Relaxed crystal structures

BiInSe2S (Pnma), relaxed in r2SCAN+rVV10:
{"group": "Pnma", "cell": {"a": 9.787, "b": 4.02, "c": 13.494}, "sites": [["In", "4c", 0.1555, 0.25, 0.0448], ["Bi", "4c", 0.4728, 0.75, 0.1492], ["Se", "4c", 0.0018, 0.75, 0.1197], ["Se", "4c", 0.3345, 0.75, 0.9683], ["S", "4c", 0.3063, 0.25, 0.2022]]}

BiRhSe2S (Pnma), relaxed in r2SCAN+rVV10:
{"group": "Pnma", "cell": {"a": 8.826, "b": 3.821, "c": 13.201}, "sites": [["Rh", "4c", 0.1679, 0.25, 0.0472], ["Bi", "4c", 0.5046, 0.75, 0.1717], ["Se", "4c", 0.0036, 0.75, 0.1017], ["Se", "4c", 0.3311, 0.75, 0.9899], ["S", "4c", 0.2991, 0.25, 0.2029]]}

BiCoSe2S (Pnma), relaxed in r2SCAN+rVV10:
{"group": "Pnma", "cell": {"a": 8.615, "b": 3.7, "c": 13.143}, "sites": [["Co", "4c", 0.1624, 0.25, 0.0468], ["Bi", "4c", 0.4987, 0.75, 0.171], ["Se", "4c", 0.0004, 0.75, 0.0978], ["Se", "4c", 0.3227, 0.75, 0.989], ["S", "4c", 0.2829, 0.25, 0.1997]]}

BiIrSe2S (Pnma), relaxed in r2SCAN+rVV10:
{"group": "Pnma", "cell": {"a": 8.838, "b": 3.832, "c": 13.211}, "sites": [["Ir", "4c", 0.1703, 0.25, 0.0474], ["Bi", "4c", 0.5087, 0.75, 0.1742], ["Se", "4c", 0.0048, 0.75, 0.1005], ["Se", "4c", 0.3325, 0.75, 0.9918], ["S", "4c", 0.3013, 0.25, 0.2016]]}

BiIrSe2S (Pnma), relaxed in r2SCAN+rVV10:
{"group": "Pnma", "cell": {"a": 8.761, "b": 3.801, "c": 13.069}, "sites": [["Ir", "4c", 0.1744, 0.25, 0.0442], ["Bi", "4c", 0.5264, 0.75, 0.1628], ["Se", "4c", 0.01, 0.75, 0.1018], ["S", "4c", 0.3306, 0.75, 0.9957], ["Se", "4c", 0.3069, 0.25, 0.2099]]}
